Relaxed surfaces of NbO13Ba3Sc4Sr2 (P4/mmm)

Miller indices refer to the conventional cell with roughly a = 4.1 Å, c = 19.9 Å. A slab's termination, or an adsorbate's site, needn't be the most stable one. Unless it was free, the lattice is the bulk crystal's, which may come from another functional.

A (001) slab with BaO beyond the crystal's formula (Ba4NbO14Sc4Sr2, net moment 0.8 μB), relaxed in r2SCAN:
25
Lattice="4.0974 0 0 0 4.0974 0 0 0 35.7816" pbc="T T F"
O 0 0 7.899
Ba 2.049 2.049 8.121
Sc 0 0 9.841
O 2.049 0 10.213
O 0 2.049 10.213
Sr 2.049 2.049 11.872
O 2.049 0 13.498
O 0 2.049 13.498
Sc 0 0 13.842
O 0 0 15.827
Ba 2.049 2.049 15.756
Nb 0 0 17.891
O 2.049 0 17.891
O 0 2.049 17.891
O 0 0 19.955
Ba 2.049 2.049 20.026
Sc 0 0 21.94
O 2.049 0 22.284
O 0 2.049 22.284
Sr 2.049 2.049 23.91
O 2.049 0 25.569
O 0 2.049 25.569
Sc 0 0 25.94
Ba 2.049 2.049 27.661
O 0 0 27.883

A (001) slab with BaSc2Sr2O5 beyond the crystal's formula (Ba4NbO18Sc6Sr4, net moment 2.8 μB), relaxed in r2SCAN:
33
Lattice="4.0974 0 0 0 4.0974 0 0 0 43.6846" pbc="T T F"
Sr 2.049 2.049 8.066
O 2.049 0 9.523
O 0 2.049 9.523
Sc 0 0 9.823
O 0 0 11.845
Ba 2.049 2.049 11.926
Sc 0 0 13.828
O 2.049 0 14.157
O 0 2.049 14.157
Sr 2.049 2.049 15.818
O 2.049 0 17.433
O 0 2.049 17.433
Sc 0 0 17.79
Ba 2.049 2.049 19.715
O 0 0 19.773
Nb 0 0 21.842
O 2.049 0 21.842
O 0 2.049 21.842
O 0 0 23.912
Ba 2.049 2.049 23.969
Sc 0 0 25.895
O 2.049 0 26.251
O 0 2.049 26.251
Sr 2.049 2.049 27.866
O 2.049 0 29.527
O 0 2.049 29.527
Sc 0 0 29.857
O 0 0 31.84
Ba 2.049 2.049 31.759
Sc 0 0 33.861
O 2.049 0 34.162
O 0 2.049 34.162
Sr 2.049 2.049 35.618

A (001) slab with Ba3Sc4Sr2O11 beyond the crystal's formula (Ba6NbO24Sc8Sr4, net moment 0.8 μB), relaxed in r2SCAN:
43
Lattice="4.0974 0 0 0 4.0974 0 0 0 51.6255" pbc="T T F"
O 0 0 7.912
Ba 2.049 2.049 8.134
Sc 0 0 9.853
O 2.049 0 10.225
O 0 2.049 10.225
Sr 2.049 2.049 11.886
O 2.049 0 13.507
O 0 2.049 13.507
Sc 0 0 13.843
O 0 0 15.827
Ba 2.049 2.049 15.828
Sc 0 0 17.809
O 2.049 0 18.149
O 0 2.049 18.149
Sr 2.049 2.049 19.778
O 2.049 0 21.417
O 0 2.049 21.417
Sc 0 0 21.764
O 0 0 23.749
Ba 2.049 2.049 23.672
Nb 0 0 25.813
O 2.049 0 25.813
O 0 2.049 25.813
O 0 0 27.877
Ba 2.049 2.049 27.953
Sc 0 0 29.862
O 2.049 0 30.208
O 0 2.049 30.208
Sr 2.049 2.049 31.848
O 2.049 0 33.476
O 0 2.049 33.476
Sc 0 0 33.817
O 0 0 35.799
Ba 2.049 2.049 35.797
Sc 0 0 37.782
O 2.049 0 38.118
O 0 2.049 38.118
Sr 2.049 2.049 39.74
O 2.049 0 41.401
O 0 2.049 41.401
Sc 0 0 41.772
Ba 2.049 2.049 43.491
O 0 0 43.714
